Relaxed surfaces of HfCr2O8 (P-3m1)

Miller indices refer to the conventional cell with roughly a = 5.7 Å, c = 5.5 Å. A slab's termination, or an adsorbate's site, needn't be the most stable one. Unless it was free, the lattice is the bulk crystal's, which may come from another functional.

A (0001) slab (4 Cr, 2 Hf and 16 O atoms), relaxed in r2SCAN+rVV10:
22
Lattice="5.6734 0 0 -2.8367 4.9134 0 0 0 26.9025" pbc="T T F"
O 2.837 1.638 7.485
Cr 2.837 1.638 9.04
O 1.47 0.849 9.58
O 4.203 0.849 9.58
O 2.837 3.216 9.58
Hf 0 0 10.741
O 0 1.702 11.907
O -1.362 4.062 11.907
O 1.362 4.062 11.907
Cr 0 3.276 12.443
O 2.837 1.638 12.892
O 0 3.276 14.011
Cr 2.837 1.638 14.459
O 1.474 0.851 14.996
O 4.199 0.851 14.996
O 2.837 3.211 14.996
Hf 0 0 16.162
O 0 1.697 17.323
O -1.367 4.065 17.323
O 1.367 4.065 17.323
Cr 0 3.276 17.863
O 0 3.276 19.418

A (0001) slab (6 Cr, 3 Hf and 24 O atoms), relaxed in r2SCAN+rVV10 with the first 13 atoms held:
33
Lattice="5.6734 0 0 -2.8367 4.9134 0 0 0 32.2889" pbc="T T F"
O 2.837 1.638 12.886
O 0 3.276 14.016
Cr 2.837 1.638 14.454
O 1.472 0.85 14.984
O 4.201 0.85 14.984
O 2.837 3.213 14.984
Hf 0 0 16.144
O 0 1.7 17.305
O -1.364 4.063 17.305
O 1.364 4.063 17.305
Cr 0 3.276 17.835
O 2.837 1.638 18.273
O 0 3.276 19.403
O 2.837 1.638 7.487
Cr 2.837 1.638 9.042
O 1.47 0.849 9.583
O 4.203 0.849 9.583
O 2.837 3.215 9.583
Hf 0 0 10.744
O 0 1.703 11.909
O -1.362 4.062 11.909
O 1.362 4.062 11.909
Cr 0 3.276 12.447
Cr 2.837 1.638 19.841
O 1.475 0.852 20.38
O 4.198 0.852 20.38
O 2.837 3.21 20.38
Hf 0 0 21.544
O 0 1.698 22.705
O -1.366 4.064 22.705
O 1.366 4.064 22.705
Cr 0 3.276 23.246
O 0 3.276 24.802
